Relaxed structures from a DFT study of a Si dangling bond (backed by three Si, a centre of the Pb family) near the interface of SiO2 on Si(110)

They can include metastable forms and reference structures, such as a clean host or a free molecule. Learned potentials proposed many of the starting structures, and made any amorphous part.

A periodic cell (H5O73Si152, net moment 1 μB), relaxed in HSE06:
230
Lattice="10.8886 0 0 0 11.5491 0 -0.1241 0.8352 31.0585" pbc="T T T"
Si 1.526 4.09 0.548
Si 1.531 0.311 0.629
Si 7.921 2.163 0.646
Si 2.874 6.04 0.693
Si 7.949 6.083 0.651
Si 1.452 7.893 0.691
Si 6.617 0.21 0.849
Si 2.919 2.202 0.788
Si 2.714 9.859 0.791
Si 8.06 9.929 0.817
Si 6.667 4.135 0.873
Si 6.676 8.039 0.873
Si 9.502 2.195 2.446
Si 0.023 4.114 2.44
Si 0.02 0.293 2.497
Si 9.513 6.039 2.459
Si -0.008 7.955 2.558
Si 9.546 9.908 2.621
Si 4.075 6.038 2.713
Si 4.012 9.882 2.725
Si 5.354 0.252 2.788
Si 4.061 2.207 2.808
Si 5.404 4.12 2.808
Si 5.389 7.987 2.799
Si 1.299 0.278 4.509
Si 8.189 2.193 4.462
Si 1.286 4.125 4.476
Si 8.192 6.039 4.468
Si 1.301 7.964 4.533
Si 6.827 0.268 4.592
Si 2.635 2.205 4.625
Si 6.842 4.118 4.615
Si 2.653 6.041 4.563
Si 6.838 7.967 4.614
Si 2.64 9.895 4.601
Si 8.189 9.897 4.561
Si 9.505 2.193 6.424
Si 10.853 4.124 6.428
Si 9.503 6.048 6.432
Si 5.426 0.274 6.486
Si 10.86 0.271 6.456
Si 4.059 2.2 6.495
Si 5.433 4.12 6.497
Si 4.06 6.041 6.462
Si 5.428 7.967 6.499
Si 10.86 7.966 6.473
Si 4.06 9.895 6.485
Si 9.512 9.894 6.493
Si 1.348 0.27 8.376
Si 6.777 0.272 8.405
Si 2.703 2.198 8.407
Si 8.138 2.196 8.352
Si 1.341 4.122 8.353
Si 6.78 4.121 8.412
Si 2.708 6.044 8.385
Si 8.134 6.049 8.358
Si 1.35 7.968 8.388
Si 6.774 7.97 8.424
Si 2.709 9.894 8.412
Si 8.134 9.894 8.399
Si 4.058 2.196 10.326
Si 9.507 2.194 10.27
Si -0.026 4.125 10.273
Si 5.419 4.122 10.327
Si 4.062 6.047 10.311
Si 9.505 6.051 10.273
Si -0.015 7.97 10.311
Si 4.061 9.894 10.343
Si 9.511 9.892 10.306
Si -0.021 11.817 10.295
Si 5.418 11.819 10.324
Si 5.422 7.972 10.351
Si 2.679 2.195 12.227
Si 8.143 2.192 12.191
Si 1.332 4.13 12.199
Si 6.79 4.124 12.233
Si 2.699 6.051 12.224
Si 8.148 6.052 12.197
Si 1.338 7.974 12.249
Si 8.16 9.893 12.23
Si 1.332 11.812 12.228
Si 6.792 11.808 12.228
Si 6.789 7.981 12.273
Si 2.7 9.897 12.268
Si 4.071 2.18 14.114
Si 9.524 2.189 14.088
Si -0.025 4.122 14.118
Si 5.41 4.111 14.141
Si 4.084 6.068 14.126
Si 9.503 6.059 14.112
Si 5.42 11.819 14.139
Si -0.018 7.974 14.182
Si 5.419 7.993 14.204
Si 4.04 9.901 14.216
Si 9.501 9.887 14.163
Si -0.022 11.812 14.154
Si 1.464 4.103 15.943
Si 8.211 2.197 16.015
Si 6.79 4.092 16.037
Si 2.716 6.065 16.02
Si 8.072 6.052 15.971
Si 8.077 9.903 16.043
Si 6.785 11.852 16.046
Si 2.774 2.161 16.053
Si 1.3 7.965 16.147
Si 1.327 11.846 16.09
Si 6.704 7.986 16.188
Si 2.668 9.896 16.164
Si 0.177 4.193 17.842
Si 9.502 5.936 17.788
Si 9.639 2.331 17.91
Si 9.416 9.966 17.945
Si 4.127 2.178 17.991
Si 5.464 4.103 17.99
Si 4.034 5.974 17.956
Si 10.673 7.962 17.991
Si -0.046 11.823 18.021
Si 5.458 11.791 17.988
Si 5.276 7.936 18.155
Si 3.984 9.976 18.15
O 8.603 2.761 19.121
O 8.59 5.508 19.1
H 3.225 2.192 19.179
O 0.995 4.338 19.28
O 3.105 5.912 19.308
O 8.539 10.104 19.339
O 6.423 11.696 19.317
O 6.379 4.122 19.368
O 0.859 11.616 19.38
O 3.125 10.299 19.532
O 6.069 7.668 19.592
Si 7.961 4.136 19.69
Si 1.902 5.324 20.197
Si 7.43 10.845 20.244
Si 0.283 7.922 20.273
Si 1.759 10.669 20.339
O 1.056 9.271 20.725
O 1.046 6.57 20.76
H 9.854 7.937 20.932
Si 6.105 8.182 21.118
O 6.668 9.696 21.086
O 8.295 4.132 21.244
O 8.076 11.888 21.294
O 2.481 4.51 21.453
O 1.929 11.463 21.724
O 4.629 8.227 21.795
O 6.976 7.205 22.091
O 4.931 3.959 22.344
O 3.061 2.099 22.356
Si 3.336 3.68 22.514
Si 8.716 4.597 22.709
Si 7.69 0.825 22.786
O 6.599 2.005 22.786
O 9.176 6.155 22.794
Si 2.056 0.975 22.932
O 9.944 3.71 23.238
Si 8.094 7.263 23.28
O 0.684 1.682 23.422
Si 6.069 3.408 23.368
Si 4.447 8.342 23.399
O 8.414 8.855 23.446
O 9.016 1.268 23.565
O 7.348 4.379 23.566
O 7.01 11.153 23.559
O 3.215 9.294 23.767
Si 10.191 2.285 23.967
O 2.929 4.045 24.046
O 4.104 6.875 24.008
O 5.825 8.912 24.041
Si 7.23 9.706 24.193
O 2.668 11.781 24.237
H 0.389 9.193 24.624
O 0.794 10.059 24.626
O 5.336 3.274 24.815
O 7.834 6.84 24.843
Si 2.389 10.272 24.757
Si 3.89 3.796 25.334
Si 3.596 6.698 25.538
O 10.105 2.535 25.573
O 1.993 6.949 25.641
O 7.605 9.927 25.747
O 10.283 7.152 25.941
O 9.066 4.881 26.138
O 3.996 5.23 26.084
Si 8.804 6.473 26.089
O 3.262 2.682 26.303
O 2.883 10.037 26.286
H 6.685 12.254 26.282
O 4.349 7.838 26.385
Si 0.805 7.03 26.731
Si 9.464 3.44 26.751
Si 6.785 10.883 26.781
O 5.328 10.258 26.972
Si 4.076 9.278 27.072
O 8.135 2.808 27.437
O 8.12 7.027 27.44
O 1.382 1.303 27.593
Si 2.657 2.278 27.731
O 0.887 5.759 27.693
O 1.023 8.298 27.691
O 10.49 3.587 27.996
O 7.508 10.864 28.224
O 9.886 12.017 28.381
O 2.186 3.626 28.496
O 9.709 9.419 28.53
O 3.748 1.486 28.627
Si 0.806 4.456 28.615
O 3.856 8.913 28.637
O 7.329 4.954 28.722
Si 7.449 3.361 28.797
Si 7.399 6.55 28.798
Si 0.565 12.11 28.767
O 5.945 2.807 28.892
O 5.905 7.17 28.89
Si 0.384 9.177 28.866
O 1.141 10.605 28.92
Si 8.947 10.797 28.9
Si 4.745 8.011 29.65
Si 4.799 2.043 29.716
O 8.308 2.946 30.119
O 8.284 6.964 30.103
O 0.705 1.306 30.197
O 0.576 4.85 30.165
O 0.512 8.512 30.329
O 3.751 7 30.436
O 8.831 10.877 30.502
O 5.487 0.872 30.589
O 4.003 3.034 30.715
O 5.475 9.009 30.685
H 5.575 5.027 30.808

A periodic cell (H5O73Si152, charge -1), relaxed in HSE06:
230
Lattice="10.8886 0 0 0 11.5491 0 -0.1241 0.8352 31.0585" pbc="T T T"
Si 2.953 9.86 0.506
Si 1.548 4.095 0.56
Si 1.582 0.201 0.651
Si 7.926 2.16 0.676
Si 2.853 6.083 0.712
Si 7.957 6.09 0.678
Si 1.515 8.012 0.709
Si 2.893 2.162 0.798
Si 8.062 9.931 0.845
Si 6.622 0.213 0.866
Si 6.678 4.137 0.887
Si 6.682 8.041 0.891
Si 0.031 4.115 2.444
Si 0.036 0.291 2.483
Si 9.518 2.19 2.459
Si 9.535 6.048 2.469
Si 0.013 7.964 2.542
Si 3.917 9.886 2.64
Si 9.559 9.91 2.638
Si 4.077 6.046 2.716
Si 5.314 0.22 2.779
Si 4.06 2.203 2.805
Si 5.396 4.121 2.813
Si 5.347 8.026 2.79
Si 1.293 0.272 4.507
Si 8.179 2.193 4.457
Si 1.292 4.127 4.479
Si 8.185 6.046 4.459
Si 1.298 7.974 4.531
Si 6.81 0.267 4.572
Si 2.632 2.2 4.623
Si 6.84 4.122 4.615
Si 2.649 6.049 4.564
Si 6.821 7.973 4.592
Si 2.648 9.898 4.583
Si 8.179 9.9 4.558
Si 9.498 2.192 6.419
Si 10.845 4.125 6.422
Si 9.495 6.053 6.426
Si 5.422 0.273 6.477
Si 10.855 0.274 6.451
Si 4.055 2.2 6.492
Si 5.426 4.122 6.493
Si 4.056 6.044 6.46
Si 5.423 7.972 6.489
Si 10.855 7.968 6.468
Si 4.051 9.896 6.476
Si 9.505 9.896 6.489
Si 8.133 2.198 8.349
Si 1.335 4.123 8.347
Si 1.343 0.269 8.371
Si 6.771 0.273 8.398
Si 2.697 2.199 8.402
Si 6.775 4.123 8.408
Si 2.702 6.046 8.382
Si 8.129 6.051 8.354
Si 1.343 7.971 8.384
Si 6.767 7.972 8.416
Si 2.708 9.894 8.407
Si 8.129 9.896 8.396
Si 4.052 2.198 10.322
Si 9.502 2.195 10.266
Si -0.031 4.127 10.269
Si 5.414 4.123 10.324
Si 4.056 6.049 10.308
Si 9.499 6.053 10.27
Si -0.019 7.972 10.308
Si 5.417 7.974 10.345
Si 4.054 9.895 10.341
Si 9.506 9.893 10.303
Si -0.025 11.819 10.292
Si 5.413 11.821 10.318
Si 2.674 2.197 12.224
Si 8.139 2.194 12.188
Si 1.327 4.132 12.196
Si 6.785 4.125 12.23
Si 2.694 6.053 12.222
Si 8.144 6.054 12.195
Si 1.333 7.976 12.248
Si 8.156 9.894 12.228
Si 1.327 11.812 12.225
Si 6.786 11.81 12.224
Si 6.783 7.982 12.269
Si 2.696 9.898 12.267
Si 4.067 2.181 14.112
Si 9.519 2.19 14.086
Si -0.029 4.123 14.116
Si 5.407 4.112 14.139
Si 4.08 6.069 14.124
Si 9.498 6.06 14.111
Si 5.416 11.82 14.137
Si -0.022 7.975 14.181
Si 5.416 7.994 14.202
Si 4.035 9.902 14.216
Si 9.496 9.888 14.162
Si -0.025 11.813 14.152
Si 1.46 4.104 15.942
Si 8.207 2.199 16.013
Si 6.785 4.093 16.036
Si 2.714 6.066 16.02
Si 8.068 6.053 15.972
Si 8.073 9.904 16.044
Si 6.781 11.853 16.046
Si 2.772 2.162 16.053
Si 1.296 7.966 16.148
Si 1.325 11.847 16.088
Si 6.698 7.987 16.188
Si 2.667 9.896 16.167
Si 0.173 4.194 17.839
Si 9.496 5.935 17.788
Si 9.634 2.331 17.907
Si 9.413 9.968 17.944
Si 4.125 2.179 17.991
Si 5.462 4.105 17.989
Si 4.031 5.975 17.955
Si 10.668 7.962 17.99
Si -0.048 11.824 18.018
Si 5.457 11.792 17.989
Si 5.274 7.936 18.157
Si 3.981 9.977 18.154
O 8.602 2.76 19.122
O 8.591 5.507 19.106
H 3.226 2.193 19.181
O 0.99 4.338 19.279
O 3.102 5.91 19.308
O 8.542 10.11 19.343
O 6.421 11.696 19.32
O 6.377 4.122 19.368
O 0.854 11.617 19.379
O 3.123 10.306 19.537
O 6.071 7.666 19.593
Si 7.96 4.135 19.692
Si 1.898 5.322 20.196
Si 7.43 10.846 20.247
Si 0.278 7.922 20.272
Si 1.754 10.672 20.34
O 1.054 9.271 20.72
O 1.043 6.57 20.758
H 9.852 7.938 20.936
Si 6.108 8.179 21.12
O 6.67 9.693 21.084
O 8.29 4.125 21.247
O 8.072 11.89 21.299
O 2.475 4.507 21.45
O 1.914 11.465 21.726
O 4.63 8.225 21.792
O 6.98 7.201 22.091
O 4.922 3.949 22.341
O 3.045 2.097 22.358
Si 3.326 3.678 22.516
Si 8.707 4.591 22.715
Si 7.684 0.82 22.795
O 6.593 2 22.792
O 9.172 6.147 22.793
Si 2.044 0.973 22.94
O 9.931 3.7 23.244
Si 8.095 7.258 23.287
O 0.672 1.678 23.43
Si 6.057 3.403 23.372
Si 4.445 8.339 23.398
O 8.415 8.85 23.444
O 9.007 1.261 23.577
O 7.334 4.377 23.565
O 7.001 11.142 23.555
O 3.224 9.305 23.76
Si 10.18 2.281 23.985
O 2.919 4.049 24.044
O 4.087 6.871 23.995
O 5.831 8.897 24.034
Si 7.23 9.698 24.196
O 2.66 11.776 24.237
O 0.798 10.052 24.617
H 0.377 9.202 24.74
O 5.319 3.269 24.814
O 7.842 6.835 24.848
Si 2.391 10.266 24.764
Si 3.875 3.797 25.339
Si 3.593 6.703 25.534
O 10.097 2.535 25.586
O 1.992 6.96 25.649
O 7.614 9.923 25.743
O 10.286 7.148 25.946
O 3.993 5.234 26.077
Si 8.806 6.472 26.106
O 9.065 4.878 26.15
O 3.235 2.689 26.299
O 2.886 10.024 26.286
H 6.709 12.251 26.284
O 4.367 7.846 26.351
Si 0.806 7.022 26.747
Si 9.461 3.438 26.776
Si 6.799 10.88 26.786
O 5.333 10.266 26.947
Si 4.091 9.273 27.069
O 8.119 7.037 27.447
O 8.133 2.8 27.453
O 1.38 1.313 27.612
Si 2.66 2.279 27.745
O 0.892 5.733 27.678
O 1.015 8.278 27.715
O 10.491 3.583 28.013
O 7.518 10.849 28.223
O 9.887 12.015 28.4
O 2.195 3.628 28.51
O 3.78 1.497 28.605
Si 0.811 4.452 28.633
O 3.882 8.885 28.62
O 9.712 9.413 28.552
O 7.41 4.957 28.739
Si 7.452 3.361 28.819
Si 7.404 6.553 28.813
Si 0.569 12.106 28.79
O 5.923 2.879 28.885
O 5.885 7.108 28.87
Si 0.391 9.175 28.893
O 1.146 10.601 28.873
Si 8.952 10.793 28.921
Si 4.812 2.056 29.716
Si 4.763 7.993 29.652
O 8.292 2.915 30.138
O 8.266 6.999 30.119
O 0.712 1.276 30.226
O 0.584 4.863 30.174
O 0.533 8.544 30.361
O 5.581 0.907 30.542
O 3.761 7.02 30.467
O 8.818 10.876 30.517
O 5.576 8.978 30.628
O 3.995 3.003 30.733
H 5.591 5.025 30.817

A periodic cell (H11O146Si304, charge +1), relaxed in HSE06:
461
Lattice="10.8886 11.5491 0 -10.8886 11.5491 0 -0.1241 0.8352 31.0585" pbc="T T T"
Si 1.519 4.068 0.539
Si 1.517 15.665 0.536
Si -2.928 6.081 0.641
Si -9.384 11.856 0.636
Si 1.519 11.923 0.615
Si -2.957 13.718 0.638
Si 7.919 13.708 0.642
Si -2.944 17.64 0.645
Si 2.894 5.998 0.681
Si 1.435 7.826 0.675
Si -8.158 9.865 0.728
Si 2.87 17.607 0.688
Si 1.435 19.453 0.686
Si -2.826 9.93 0.805
Si 8.052 9.93 0.811
Si -4.259 11.768 0.844
Si -7.974 13.734 0.788
Si 2.938 13.796 0.78
Si -4.202 8.033 0.863
Si 6.662 8.046 0.868
Si 6.606 11.757 0.851
Si -4.217 15.686 0.868
Si 6.673 15.684 0.868
Si 2.506 9.862 1.056
Si -1.393 2.191 2.447
Si 0.029 4.105 2.439
Si -1.364 6.029 2.447
Si -1.375 13.759 2.436
Si 0.028 15.679 2.438
Si 0.009 0.293 2.505
Si 0.021 11.836 2.531
Si -1.381 17.6 2.456
Si -0.005 7.967 2.59
Si -1.351 9.909 2.619
Si -0.009 19.51 2.56
Si -1.354 21.456 2.622
Si 4.072 6.028 2.715
Si -6.891 9.882 2.71
Si 4.07 17.593 2.708
Si -5.502 7.994 2.783
Si 5.398 7.961 2.807
Si 4.05 9.881 2.782
Si -5.537 11.796 2.776
Si 5.361 11.827 2.798
Si -6.831 13.751 2.806
Si 4.058 13.768 2.813
Si -5.481 15.66 2.801
Si 5.408 15.681 2.801
Si 1.285 4.116 4.479
Si -2.691 6.048 4.463
Si -9.596 11.826 4.514
Si 1.304 11.84 4.532
Si -2.693 13.739 4.457
Si 8.19 13.748 4.464
Si 1.283 15.687 4.478
Si -2.694 17.588 4.469
Si 1.297 19.516 4.538
Si 2.655 6.029 4.569
Si -4.056 7.969 4.603
Si 1.308 7.952 4.555
Si 6.839 7.968 4.629
Si -8.25 9.896 4.591
Si -2.704 9.899 4.564
Si 2.62 9.896 4.641
Si 8.187 9.899 4.564
Si -4.065 11.819 4.582
Si 6.829 11.82 4.606
Si -8.252 13.748 4.627
Si 2.635 13.77 4.631
Si -4.044 15.668 4.61
Si 6.844 15.672 4.611
Si 2.655 17.599 4.564
Si -1.385 2.193 6.428
Si -0.037 4.122 6.43
Si -1.388 6.045 6.432
Si -1.386 13.748 6.424
Si -0.037 15.677 6.43
Si -1.388 17.601 6.436
Si -0.031 0.272 6.461
Si 4.064 6.035 6.466
Si -5.46 7.97 6.494
Si -0.035 7.965 6.487
Si 5.429 7.962 6.509
Si -6.829 9.897 6.475
Si -1.378 9.896 6.494
Si 4.074 9.897 6.502
Si -5.46 11.823 6.482
Si -0.035 11.824 6.47
Si 5.428 11.832 6.496
Si -6.828 13.748 6.496
Si 4.063 13.758 6.5
Si -5.451 15.664 6.496
Si 5.437 15.679 6.496
Si 4.06 17.595 6.463
Si -0.03 19.518 6.477
Si -1.378 21.445 6.497
Si 1.341 4.12 8.355
Si 2.708 6.041 8.388
Si -2.755 6.05 8.36
Si -4.115 7.972 8.421
Si 1.352 7.967 8.394
Si 6.775 7.971 8.432
Si -8.178 9.896 8.406
Si -2.755 9.895 8.401
Si 2.705 9.896 8.419
Si 8.133 9.895 8.403
Si -9.54 11.82 8.378
Si -4.112 11.822 8.403
Si 1.35 11.825 8.383
Si 6.779 11.823 8.414
Si -8.184 13.747 8.408
Si -2.752 13.745 8.354
Si 8.138 13.747 8.356
Si 2.704 13.753 8.41
Si -4.108 15.671 8.414
Si 1.341 15.675 8.354
Si 6.78 15.672 8.414
Si -2.754 17.598 8.362
Si 2.708 17.596 8.386
Si 1.35 19.521 8.39
Si -1.381 2.195 10.273
Si -0.026 4.125 10.275
Si 4.063 6.047 10.314
Si -1.383 6.052 10.274
Si -5.467 7.974 10.349
Si -0.015 7.971 10.316
Si -6.828 9.895 10.339
Si -1.376 9.894 10.306
Si 4.062 9.895 10.347
Si -10.909 11.818 10.298
Si -5.471 11.82 10.323
Si -0.022 11.82 10.301
Si 5.417 11.822 10.329
Si -6.83 13.745 10.327
Si -1.381 13.746 10.271
Si 4.059 13.748 10.329
Si -5.47 15.67 10.329
Si -0.026 15.676 10.275
Si 5.418 15.673 10.329
Si -1.383 17.603 10.276
Si 4.062 17.599 10.312
Si -0.014 19.522 10.313
Si -1.377 21.443 10.309
Si 5.421 7.972 10.355
Si 1.333 4.13 12.2
Si -2.742 6.054 12.197
Si 2.698 6.051 12.225
Si -2.729 9.894 12.23
Si 8.16 9.894 12.232
Si -9.556 11.812 12.23
Si -4.096 11.809 12.228
Si 1.332 11.813 12.232
Si 6.792 11.809 12.232
Si -8.21 13.744 12.228
Si -2.746 13.743 12.192
Si 2.678 13.746 12.229
Si 8.142 13.743 12.192
Si -4.098 15.674 12.234
Si 1.332 15.681 12.2
Si 6.791 15.674 12.234
Si -2.742 17.603 12.199
Si 2.699 17.601 12.224
Si -4.099 7.982 12.27
Si 1.339 7.974 12.252
Si 6.79 7.982 12.275
Si -8.188 9.897 12.265
Si 2.698 9.897 12.27
Si 1.338 19.524 12.251
Si -1.364 2.19 14.087
Si -0.026 4.123 14.118
Si -1.386 6.059 14.111
Si 4.085 6.068 14.126
Si -5.468 11.819 14.139
Si 5.42 11.82 14.142
Si -6.816 13.73 14.114
Si -1.364 13.74 14.088
Si 4.072 13.731 14.116
Si -5.478 15.661 14.141
Si -0.026 15.673 14.118
Si 5.41 15.662 14.141
Si -1.386 17.609 14.113
Si 4.085 17.617 14.126
Si -5.47 7.993 14.201
Si -0.019 7.974 14.184
Si 5.419 7.992 14.205
Si -6.848 9.901 14.213
Si -1.387 9.888 14.164
Si 4.041 9.901 14.217
Si -0.023 11.814 14.157
Si -0.018 19.523 14.183
Si -1.387 21.437 14.165
Si -0.022 23.362 14.155
Si 1.464 4.104 15.942
Si 1.464 15.654 15.943
Si -2.816 6.052 15.971
Si 2.716 6.066 16.02
Si -2.812 9.902 16.042
Si 8.076 9.902 16.043
Si -4.101 11.852 16.044
Si 6.787 11.851 16.046
Si -2.677 13.748 16.015
Si 8.212 13.747 16.014
Si -4.099 15.64 16.037
Si 6.79 15.64 16.038
Si -2.816 17.601 15.973
Si 2.717 17.615 16.021
Si 1.299 7.965 16.148
Si -9.56 11.846 16.09
Si 1.328 11.847 16.092
Si -8.115 13.712 16.052
Si 2.773 13.713 16.053
Si 1.3 19.514 16.148
Si -4.184 7.984 16.185
Si 6.704 7.985 16.189
Si -8.221 9.896 16.16
Si 2.667 9.896 16.163
Si 0.177 4.194 17.841
Si -1.386 5.936 17.787
Si 0.177 15.743 17.842
Si -1.386 17.486 17.789
Si -1.249 2.33 17.91
Si -1.472 9.966 17.944
Si -1.249 13.881 17.912
Si -1.473 21.515 17.945
Si 4.035 5.974 17.955
Si -0.215 7.962 17.991
Si -5.431 11.791 17.985
Si -0.047 11.823 18.023
Si 5.457 11.791 17.987
Si -6.761 13.727 17.991
Si 4.127 13.728 17.991
Si -5.426 15.652 17.989
Si 5.464 15.652 17.991
Si 4.036 17.523 17.957
Si -0.215 19.512 17.992
Si -0.046 23.371 18.022
Si -6.903 9.975 18.145
Si 3.983 9.976 18.15
Si -5.613 7.935 18.151
Si 5.274 7.936 18.155
O -2.298 5.507 19.098
O -2.286 14.31 19.121
O 8.601 14.307 19.117
O -2.298 17.058 19.1
H -7.665 13.737 19.178
H 3.223 13.738 19.178
O 0.997 4.338 19.278
O 3.106 5.912 19.306
O -2.35 10.104 19.337
O 8.537 10.101 19.337
O -4.466 11.696 19.315
O 6.422 11.696 19.316
O 0.997 15.887 19.278
O 3.107 17.46 19.308
O -10.03 11.614 19.38
O 0.856 11.614 19.382
O -4.51 15.672 19.366
O 6.379 15.671 19.368
O -7.763 10.297 19.526
O 3.124 10.3 19.531
O -4.814 7.672 19.585
O 6.067 7.67 19.591
Si -2.927 4.135 19.688
Si -2.928 15.687 19.69
Si 1.903 5.323 20.196
Si -3.458 10.846 20.241
Si 7.429 10.845 20.242
Si 1.903 16.872 20.197
Si 0.285 7.921 20.274
Si -9.126 10.667 20.336
Si 1.759 10.668 20.34
Si 0.284 19.471 20.275
O 1.058 9.27 20.729
O 1.059 20.82 20.726
O 1.047 6.569 20.76
O 1.047 18.118 20.76
H -1.034 7.936 20.93
H -1.034 19.488 20.933
Si -4.781 8.183 21.112
Si 6.103 8.185 21.117
O -4.219 9.697 21.086
O 6.666 9.698 21.086
O -2.588 4.128 21.241
O -2.597 15.683 21.245
O -2.812 11.889 21.291
O 8.077 11.887 21.29
O 2.483 4.509 21.451
O 2.479 16.058 21.453
O -8.95 11.461 21.721
O 1.929 11.461 21.727
O -6.258 8.225 21.787
O 4.628 8.229 21.796
O -3.91 7.205 22.085
O -3.915 18.758 22.092
O -5.955 15.512 22.346
O 4.931 15.511 22.344
O -7.82 13.647 22.357
O 3.064 13.646 22.357
Si -7.549 15.23 22.512
Si 3.337 15.229 22.512
Si -2.168 4.596 22.705
Si -2.172 16.149 22.708
O -1.708 6.155 22.791
Si -3.197 12.375 22.783
Si 7.691 12.376 22.781
O -4.289 13.555 22.786
O 6.6 13.556 22.781
O -1.714 17.708 22.795
Si -8.826 12.523 22.928
Si 2.058 12.524 22.932
O -0.94 3.71 23.238
O -0.942 15.263 23.235
Si -2.793 7.262 23.273
Si -2.796 18.817 23.278
O 0.689 1.679 23.414
Si -6.44 8.341 23.391
Si 4.447 8.343 23.399
O -2.471 8.852 23.445
O 0.688 13.233 23.424
Si -4.817 14.957 23.368
Si 6.072 14.959 23.364
O -2.476 20.408 23.447
O -3.537 4.38 23.562
O -3.875 11.153 23.559
O 7.009 11.157 23.559
O -1.871 12.819 23.561
O 9.018 12.817 23.56
O -3.538 15.928 23.57
O -7.673 9.291 23.761
O 3.209 9.288 23.77
Si -0.693 2.282 23.958
O 2.93 4.048 24.045
O 4.113 6.877 24.014
O -5.062 8.912 24.035
O 5.821 8.92 24.046
Si -0.697 13.837 23.961
O 2.929 15.591 24.047
O 4.105 18.422 24
Si -3.657 9.705 24.188
Si 7.228 9.711 24.192
O -8.219 11.779 24.236
O 2.667 11.78 24.24
H 0.401 9.184 24.536
O 0.791 10.051 24.638
H 0.396 20.734 24.572
O 0.794 21.602 24.624
Si -8.499 10.268 24.75
O -3.055 6.837 24.837
Si 2.387 10.271 24.755
O -5.551 14.822 24.816
O 5.341 14.826 24.814
O -3.057 18.395 24.842
Si -6.998 15.343 25.331
Si 3.896 15.348 25.33
Si 3.597 6.694 25.539
Si 3.601 18.249 25.531
O -0.774 2.526 25.567
O 1.993 6.945 25.636
O -0.786 14.088 25.569
O 1.999 18.508 25.642
O -3.286 9.925 25.744
O 7.599 9.934 25.748
O -0.606 7.14 25.941
O -0.602 18.709 25.934
O -1.828 4.869 26.13
O 3.995 5.226 26.088
Si -2.086 6.461 26.079
O -1.82 16.441 26.14
O 3.996 16.781 26.083
Si -2.082 18.033 26.083
O -8.007 10.031 26.281
O 2.88 10.04 26.288
H -4.202 12.259 26.276
H 6.658 12.257 26.28
O -7.63 14.229 26.299
O 3.274 14.233 26.307
O -6.527 7.84 26.372
O 4.34 7.832 26.401
Si -1.421 3.43 26.74
Si 0.806 7.024 26.724
Si -1.427 14.996 26.742
Si 0.807 18.587 26.726
Si -4.105 10.887 26.77
Si 6.775 10.887 26.778
O -5.563 10.266 26.97
O 5.325 10.25 26.987
Si -6.808 9.276 27.059
Si 4.068 9.276 27.073
O -2.768 7.01 27.435
O 8.145 14.34 27.434
O -2.758 14.371 27.432
O -2.762 18.592 27.437
O -9.502 12.843 27.6
O 1.389 12.846 27.589
O 0.896 5.761 27.698
O 1.023 8.296 27.687
Si -8.228 13.822 27.727
Si 2.658 13.83 27.727
O 0.888 17.312 27.686
O 1.016 19.851 27.696
O -0.396 3.586 27.987
O -0.401 15.135 27.991
O -3.384 10.869 28.217
O 7.498 10.879 28.223
O -0.999 12.014 28.373
O 9.882 12.02 28.379
O 2.188 3.619 28.499
O -1.182 9.421 28.522
O 2.179 15.172 28.498
O -1.193 20.972 28.528
Si 0.809 4.451 28.606
O -7.022 8.901 28.624
O 3.841 8.92 28.644
O -7.13 13.036 28.622
O 3.737 13.036 28.64
Si 0.802 16.01 28.604
O -3.553 4.932 28.728
O -3.552 16.524 28.729
Si -3.49 6.529 28.787
Si -10.33 12.111 28.771
Si 0.565 12.104 28.753
Si -3.442 14.929 28.788
Si 7.465 14.889 28.795
Si -3.477 18.119 28.795
O -4.99 7.131 28.875
O 5.921 7.202 28.903
Si 0.379 9.175 28.851
O 1.142 10.601 28.941
Si -1.946 10.8 28.89
Si 8.939 10.804 28.894
O 5.964 14.32 28.903
O -4.953 14.394 28.884
Si 0.369 20.724 28.869
O 1.125 22.153 28.946
Si -6.133 7.996 29.632
Si 4.737 8.016 29.647
Si -6.081 13.603 29.705
Si 4.796 13.591 29.719
O -2.607 6.957 30.093
O -2.584 14.501 30.109
O 8.32 14.478 30.122
O -2.595 18.531 30.105
O 0.571 4.843 30.16
O -10.199 12.865 30.2
O 0.705 12.851 30.191
O 0.569 16.4 30.158
O 0.499 8.508 30.322
O 0.489 20.051 30.33
O 3.748 6.983 30.418
O 3.754 18.558 30.439
O -2.049 10.88 30.494
O 8.82 10.884 30.498
H -7.343 10.703 30.644
O -5.36 12.441 30.565
O 5.433 12.41 30.622
O -5.372 8.986 30.653
O 5.416 9.02 30.716
O -6.888 14.568 30.72
O 4.009 14.608 30.704
H -5.308 16.564 30.802
H 5.585 16.589 30.802
